Relaxed structures: Bi3InS6

In Bi3InS6, one S atom in 18 (site 3 of 6) was replaced by P, Se or I. All runs used one cell of 30 atoms, in which the atoms and the lattice relaxed.

Bi3InS6 (Cm), relaxed in r2SCAN+D3(BJ):
{"group": "Cm", "cell": {"a": 6.854, "b": 3.958, "c": 18.678, "beta": 97.0}, "sites": [["Bi", "2a", 0.0022, 0, 0.0075], ["Bi", "2a", 0.0066, 0.5, 0.5195], ["Bi", "2a", 0.1057, 0, 0.3161], ["In", "2a", 0.1045, 0.5, 0.814], ["S", "2a", 0.1949, 0.5, 0.0856], ["S", "2a", 0.1993, 0, 0.598], ["S", "2a", 0.3018, 0, 0.9053], ["S", "2a", 0.3059, 0.5, 0.4174], ["S", "2a", 0.4128, 0, 0.2372], ["S", "2a", 0.4174, 0.5, 0.7523]]}

Bi3InS6 (Cm), relaxed in rVV10:
{"group": "Cm", "cell": {"a": 6.986, "b": 4.034, "c": 18.513, "beta": 97.18}, "sites": [["Bi", "2a", 0.0031, 0, 0.01], ["Bi", "2a", 0.0072, 0.5, 0.5218], ["Bi", "2a", 0.1049, 0, 0.3138], ["In", "2a", 0.1038, 0.5, 0.8114], ["S", "2a", 0.1963, 0.5, 0.0901], ["S", "2a", 0.2004, 0, 0.6022], ["S", "2a", 0.3019, 0, 0.9056], ["S", "2a", 0.3058, 0.5, 0.4174], ["S", "2a", 0.4115, 0, 0.233], ["S", "2a", 0.416, 0.5, 0.7477]]}

P substituting for S (site 3 of 6) in Bi3InS6 (Cm), 1 in 18, relaxed in r2SCAN+D3(BJ):
30
Lattice="5.9294 -3.4233 -0.0038 -0.0083 6.8323 0.0019 -1.9849 1.146 18.4962" pbc="T T T"
S 3.959 -2.286 1.705
S 1.98 1.133 1.72
S 0 4.551 1.722
In 1.956 -1.13 3.425
In -0.017 2.289 3.431
In 3.93 2.279 3.429
S -0.015 0.009 4.568
S 3.936 -0.001 4.567
S 1.961 3.425 4.569
S 3.96 -2.286 7.43
S 1.968 1.156 7.431
S -0.025 4.55 7.433
Bi 1.972 -1.138 8.92
Bi -0.006 2.278 8.896
Bi 3.945 2.275 8.894
S 0.037 -0.021 10.764
S 3.915 -0.025 10.766
S 1.97 3.454 10.768
Bi 3.915 -2.261 12.706
Bi 1.981 1.086 12.712
Bi 0.041 4.574 12.714
S 3.953 2.268 14.15
P 1.984 -1.146 14.234
S 0.004 2.275 14.152
S -0.004 0.002 16.862
S 3.933 -0.004 16.86
S 1.962 3.428 16.862
Bi 3.939 -2.274 18.322
Bi 1.959 1.143 18.322
Bi -0.019 4.564 18.324

P substituting for S (site 3 of 6) in Bi3InS6 (Cm), 1 in 18, relaxed in rVV10:
30
Lattice="6.0504 -3.4932 -0.0039 -0.0077 6.9732 0.0019 -2.0256 1.1695 18.3381" pbc="T T T"
S 4.039 -2.332 1.686
S 2.025 1.157 1.711
S 0.003 4.641 1.713
In 1.998 -1.154 3.453
In -0.011 2.337 3.462
In 4.013 2.321 3.46
S -0.015 0.008 4.616
S 4.018 -0.005 4.619
S 2.006 3.496 4.621
S 4.04 -2.332 7.285
S 2.006 1.181 7.286
S -0.027 4.645 7.288
Bi 2.01 -1.16 8.79
Bi -0.008 2.326 8.773
Bi 4.024 2.324 8.771
S 0.029 -0.017 10.657
S 3.998 -0.019 10.66
S 2.008 3.52 10.662
Bi 3.995 -2.307 12.627
Bi 2.019 1.112 12.634
Bi 0.039 4.669 12.636
S 0.001 2.323 14.086
S 4.031 2.317 14.084
P 2.023 -1.168 14.179
S 4.008 -0.011 16.65
S 0.002 -0.001 16.652
S 2.006 3.507 16.652
Bi 4.02 -2.321 18.136
Bi 2 1.165 18.136
Bi -0.017 4.658 18.138

Se substituting for S (site 3 of 6) in Bi3InS6 (Cm), 1 in 18, relaxed in r2SCAN+D3(BJ):
30
Lattice="5.9459 -3.4329 0.0016 0.0003 6.8662 -0.0008 -1.9784 1.1422 18.5998" pbc="T T T"
S 3.964 -2.289 1.782
S 1.982 1.145 1.773
S 0 4.577 1.773
In 1.985 -1.146 3.471
In -0.001 2.287 3.471
In 3.965 2.29 3.472
S 0.003 -0.002 4.609
S 3.965 0.002 4.61
S 1.981 3.432 4.609
S 3.971 -2.293 7.467
S 1.985 1.148 7.467
S -0.002 4.573 7.466
Bi 1.984 -1.146 8.919
Bi 0.002 2.287 8.917
Bi 3.966 2.288 8.918
S 0.013 -0.007 10.805
S 3.954 -0.007 10.806
S 1.984 3.445 10.805
Bi 3.98 -2.298 12.681
Bi 1.983 1.161 12.68
Bi -0.014 4.568 12.679
S 0.001 2.289 14.144
S 3.965 2.289 14.144
Se 1.982 -1.144 14.313
S -0.002 0.001 17.042
S 3.975 0.001 17.043
S 1.987 3.423 17.042
Bi 3.969 -2.291 18.489
Bi 1.987 1.142 18.488
Bi 0.004 4.574 18.488

Se substituting for S (site 3 of 6) in Bi3InS6 (Cm), 1 in 18, relaxed in rVV10:
30
Lattice="6.0601 -3.4988 0.003 0.0014 6.9999 -0.0015 -2.0132 1.1623 18.4304" pbc="T T T"
S 4.038 -2.332 1.763
S 2.019 1.168 1.753
S -0.001 4.668 1.752
In 2.026 -1.169 3.489
In 0.002 2.33 3.488
In 4.045 2.334 3.49
S 0.005 -0.003 4.653
S 4.043 0.001 4.654
S 2.022 3.498 4.653
S 4.051 -2.339 7.321
S 2.026 1.17 7.32
S 0.001 4.66 7.319
Bi 2.024 -1.169 8.796
Bi 0.005 2.331 8.792
Bi 4.045 2.332 8.794
S 0.017 -0.01 10.704
S 4.03 -0.009 10.705
S 2.024 3.514 10.704
Bi 4.059 -2.343 12.607
Bi 2.022 1.186 12.606
Bi -0.014 4.656 12.604
S 0.001 2.333 14.092
S 4.042 2.334 14.094
Se 2.021 -1.167 14.268
S 0.001 0 16.807
S 4.056 0 16.808
S 2.029 3.488 16.806
Bi 4.049 -2.337 18.279
Bi 2.029 1.163 18.278
Bi 0.009 4.661 18.276

I substituting for S (site 3 of 6) in Bi3InS6 (Cm), 1 in 18, relaxed in r2SCAN+D3(BJ):
30
Lattice="5.9553 -3.4383 -0.0006 0.0187 6.9091 0.0003 -1.9865 1.1469 19.0371" pbc="T T T"
Bi -0.001 0 0.062
Bi 3.976 0.013 0.06
Bi 1.996 3.459 0.06
S 3.948 -2.279 1.95
S 1.974 1.171 1.925
S -0.009 4.614 1.926
In 2.011 -1.161 3.624
In 0.02 2.29 3.615
In 4.001 2.308 3.615
S 0.017 -0.01 4.757
S 3.994 0.01 4.761
S 2.007 3.446 4.761
S 3.966 -2.29 7.575
S 2.003 1.136 7.567
S 0.037 4.606 7.567
Bi 1.986 -1.147 8.931
Bi 0.011 2.302 9.015
Bi 3.986 2.31 9.015
S -0.076 0.044 10.967
S 4.048 0.056 10.969
S 1.995 3.375 10.969
Bi 4.039 -2.332 12.745
Bi 1.985 1.246 12.754
Bi -0.068 4.567 12.754
S -0.004 2.319 14.217
S 3.963 2.315 14.216
I 1.973 -1.139 14.904
S -0.034 0.019 17.659
S 3.987 0.027 17.66
S 1.989 3.442 17.66

I substituting for S (site 3 of 6) in Bi3InS6 (Cm), 1 in 18, relaxed in rVV10:
30
Lattice="6.0709 -3.505 0 0.0349 7.0705 0 -2.0237 1.1684 18.7035" pbc="T T T"
S 4.015 -2.318 1.889
S 2.002 1.211 1.864
S -0.013 4.731 1.863
In 2.062 -1.19 3.602
In 0.039 2.335 3.598
In 4.103 2.364 3.598
S 0.026 -0.015 4.766
S 4.085 0.014 4.765
S 2.065 3.526 4.765
S 4.06 -2.344 7.381
S 2.055 1.177 7.372
S 0.043 4.703 7.372
Bi 2.031 -1.173 8.762
Bi 0.023 2.353 8.824
Bi 4.079 2.369 8.824
S -0.026 0.015 10.8
S 4.081 0.036 10.801
S 2.044 3.519 10.801
Bi 4.153 -2.398 12.58
Bi 2.024 1.326 12.592
Bi -0.102 4.655 12.592
S -0.006 2.379 14.104
S 4.043 2.381 14.104
I 2.009 -1.16 14.642
S -0.04 0.023 17.232
S 4.071 0.043 17.232
S 2.033 3.524 17.232
Bi 4.043 -2.334 18.69
Bi 2.034 1.192 18.689
Bi 0.02 4.713 18.689
